Relaxed structures: R-3m LiCoO2(0001) on R-3c Al2O3(0001)

6 cells of LiCoO2(0001) on 2 of Al2O3(0001), with [1-100] along [1-210]; the film is strained by −2.2% and −2.2% in the plane and +1.3% along its normal. The learned potential PET-MAD placed the film on the substrate, for up to three pairs of terminations. DFT then relaxed up to 6 Å on each side of the interface, with the rest of the substrate held and the rest of the film rigid, and the same atoms of each slab alone.

The interface (32 Al, 24 Co, 24 Li and 96 O atoms), relaxed in r2SCAN+rVV10:
176
Lattice="4.7491 0 0 0 8.2256 0 0 0 48" pbc="T T F"
Al 0.001 2.742 6.598
Al 2.375 6.855 6.598
O 3.249 0.062 6.79
O 0.804 1.268 6.79
O 3.071 2.781 6.79
O 0.875 4.175 6.79
O 3.178 5.381 6.79
O 0.697 6.894 6.79
Al 2.375 1.37 7.673
Al 0 5.483 7.673
Al 0 0 7.936
Al 2.375 4.112 7.936
O 1.637 0.089 8.937
O 3.853 1.371 8.938
O 1.634 2.649 8.936
O 4.012 4.202 8.937
O 1.478 5.484 8.938
O 4.009 6.762 8.936
Al 0 2.741 9.812
Al 2.375 6.854 9.812
Al 2.374 1.371 10.268
Al 0 5.484 10.268
O 0.727 1.482 11.114
O 3.295 2.742 11.114
O 0.727 4.001 11.114
O 3.102 5.595 11.114
O 0.92 6.855 11.114
O 3.102 8.114 11.114
Al 0 0 11.952
Al 2.375 4.113 11.952
Al 0 2.742 12.435
Al 2.375 6.855 12.435
O 1.454 0 13.273
O 4.022 1.26 13.273
O 1.647 2.853 13.273
O 3.829 4.113 13.273
O 1.647 5.372 13.273
O 4.022 6.966 13.273
Al 2.375 1.371 14.111
Al 0 5.484 14.111
Al 0 0 14.593
Al 2.375 4.113 14.593
O 3.102 0.111 15.432
O 0.92 1.371 15.432
O 3.102 2.631 15.432
O 0.727 4.224 15.432
O 3.295 5.484 15.432
O 0.727 6.743 15.432
Al 0 2.742 16.27
Al 2.375 6.855 16.27
Al 2.375 1.371 16.752
Al 0 5.484 16.752
O 4.022 1.482 17.59
O 1.454 2.742 17.59
O 4.022 4.001 17.59
O 1.647 5.595 17.59
O 3.829 6.855 17.59
O 1.647 8.114 17.59
Al 0 0.001 18.392
Al 2.375 4.111 18.437
Al 0.001 2.747 18.921
Al 2.373 6.85 18.919
O 0.747 1.257 19.744
O 0.71 6.95 19.741
O 3.273 0.019 19.757
O 3.104 2.835 19.767
O 0.919 4.122 19.752
O 3.118 5.383 19.761
Al 2.369 1.38 20.692
Al 0.005 5.473 20.672
Al 0 0.004 20.947
Al 2.374 4.109 21.066
O 1.628 2.672 21.912
O 3.985 4.2 21.907
O 1.495 5.469 21.901
O 1.571 0.046 21.959
O 3.923 1.341 21.96
O 4.015 6.854 21.953
Al 0.007 2.793 22.638
Al 2.371 6.805 22.628
Li 2.379 1.415 23.139
Li 4.744 5.458 23.126
Li 4.746 0.017 23.249
O 3.233 2.731 24.341
O 0.738 4.061 24.315
O 3.137 5.584 24.318
O 0.85 6.875 24.333
O 0.767 1.422 24.35
O 3.143 8.206 24.362
Co 1.585 0.015 25.407
Co 3.96 1.389 25.407
Co 1.588 2.764 25.369
Co 3.946 4.127 25.357
Co 1.581 5.486 25.36
Co 3.957 6.868 25.396
O 2.373 1.394 26.439
O 0.001 2.773 26.412
O 2.366 4.131 26.41
O 4.748 5.488 26.412
O 2.372 6.855 26.416
O 0.009 0.009 26.456
Li 3.174 0.023 27.734
Li 0.796 1.382 27.729
Li 3.156 2.765 27.723
Li 0.792 4.136 27.714
Li 3.169 5.487 27.719
Li 0.781 6.866 27.726
O 1.583 0.016 29.025
O 3.957 1.387 29.025
O 1.583 2.758 29.025
O 3.957 4.129 29.025
O 1.583 5.5 29.025
O 3.957 6.87 29.025
Co 0 0.015 30.071
Co 2.374 1.386 30.071
Co 0 2.757 30.071
Co 2.374 4.128 30.071
Co 0 5.499 30.071
Co 2.374 6.87 30.071
O 3.165 0.015 31.117
O 0.79 1.386 31.117
O 3.165 2.757 31.117
O 0.79 4.128 31.117
O 3.165 5.499 31.117
O 0.79 6.87 31.117
Li 1.583 0.015 32.412
Li 3.957 1.386 32.412
Li 1.583 2.757 32.412
Li 3.957 4.128 32.412
Li 1.583 5.499 32.412
Li 3.957 6.87 32.412
O 0 0.016 33.707
O 2.374 1.387 33.707
O 0 2.758 33.707
O 2.374 4.129 33.707
O 0 5.5 33.707
O 2.374 6.87 33.707
Co 3.166 0.015 34.753
Co 0.791 1.386 34.753
Co 3.166 2.757 34.753
Co 0.791 4.128 34.753
Co 3.166 5.499 34.753
Co 0.791 6.87 34.753
O 1.582 0.015 35.799
O 3.956 1.386 35.799
O 1.582 2.757 35.799
O 3.956 4.128 35.799
O 1.582 5.499 35.799
O 3.956 6.87 35.799
Li 0.004 0.014 37.113
Li 2.375 1.386 37.107
Li 0.004 2.756 37.113
Li 2.375 4.128 37.107
Li 0.004 5.498 37.113
Li 2.375 6.87 37.107
O 3.182 0.016 38.422
O 0.776 1.387 38.407
O 3.182 2.757 38.422
O 0.776 4.129 38.407
O 3.182 5.499 38.422
O 0.776 6.87 38.407
Co 1.59 0.015 39.434
Co 1.59 2.757 39.434
Co 1.59 5.499 39.434
Co 3.949 1.385 39.475
Co 3.949 4.127 39.475
Co 3.949 6.869 39.475
O 0.013 0.014 40.515
O 2.365 1.387 40.463
O 0.013 2.756 40.515
O 2.365 4.128 40.463
O 0.013 5.498 40.515
O 2.365 6.87 40.463
Li 0.833 1.387 41.416
Li 0.833 4.129 41.416
Li 0.833 6.871 41.416

The strained slab of R-3m LiCoO2(0001) alone (24 Co, 24 Li and 48 O atoms), relaxed in r2SCAN+rVV10:
96
Lattice="4.7491 0 0 0 8.2256 0 0 0 32" pbc="T T F"
Li 0.003 0.008 7.021
Li 2.374 1.529 7
Li 4.726 5.372 6.98
O 3.164 0.051 7.898
O 0.797 1.386 7.92
O 0.774 6.853 7.904
O 3.17 2.774 7.99
O 0.79 4.125 7.987
O 3.177 5.498 7.97
Co 1.589 0.008 8.975
Co 3.962 1.407 8.993
Co 1.579 2.774 8.989
Co 3.956 4.13 8.993
Co 1.593 5.497 8.97
Co 3.947 6.87 8.979
O 0.018 0.017 10.016
O 2.378 1.375 10.017
O 2.356 4.136 10.037
O 4.747 5.521 10.023
O 2.378 6.883 10.021
O 4.746 2.753 10.05
Li 3.168 0.019 11.332
Li 0.79 1.391 11.332
Li 3.169 2.767 11.336
Li 0.79 4.133 11.33
Li 3.166 5.505 11.329
Li 0.793 6.873 11.327
O 1.584 0.021 12.632
O 3.959 1.392 12.632
O 1.584 2.763 12.632
O 3.959 4.134 12.632
O 1.584 5.504 12.632
O 3.959 6.875 12.632
Co 0.001 0.02 13.678
Co 2.375 1.391 13.678
Co 0.001 2.762 13.678
Co 2.375 4.133 13.678
Co 0.001 5.504 13.678
Co 2.375 6.875 13.678
O 3.166 0.02 14.724
O 0.791 1.391 14.724
O 3.166 2.762 14.724
O 0.791 4.133 14.724
O 3.166 5.504 14.724
O 0.791 6.875 14.724
Li 1.584 0.02 16.019
Li 3.958 1.391 16.019
Li 1.584 2.762 16.019
Li 3.958 4.133 16.019
Li 1.584 5.504 16.019
Li 3.958 6.875 16.019
O 0.001 0.021 17.313
O 2.376 1.392 17.313
O 0.001 2.763 17.313
O 2.376 4.134 17.313
O 0.001 5.504 17.313
O 2.376 6.875 17.313
Co 3.167 0.02 18.359
Co 0.792 1.391 18.359
Co 3.167 2.762 18.359
Co 0.792 4.133 18.359
Co 3.167 5.504 18.359
Co 0.792 6.875 18.359
O 1.583 0.02 19.406
O 3.958 1.391 19.406
O 1.583 2.762 19.406
O 3.958 4.133 19.406
O 1.583 5.504 19.406
O 3.958 6.875 19.406
Li 0.005 0.019 20.72
Li 2.376 1.391 20.713
Li 0.005 2.761 20.72
Li 2.376 4.133 20.713
Li 0.005 5.503 20.72
Li 2.376 6.875 20.713
O 3.183 0.02 22.029
O 0.778 1.392 22.014
O 3.183 2.762 22.029
O 0.778 4.134 22.014
O 3.183 5.504 22.029
O 0.778 6.875 22.014
Co 1.591 0.02 23.041
Co 1.591 2.762 23.041
Co 1.591 5.504 23.041
Co 3.95 1.39 23.082
Co 3.95 4.132 23.082
Co 3.95 6.874 23.082
O 0.015 0.019 24.122
O 2.366 1.391 24.07
O 0.015 2.761 24.122
O 2.366 4.133 24.07
O 0.015 5.503 24.122
O 2.366 6.875 24.07
Li 0.834 1.392 25.022
Li 0.834 4.134 25.022
Li 0.834 6.875 25.022
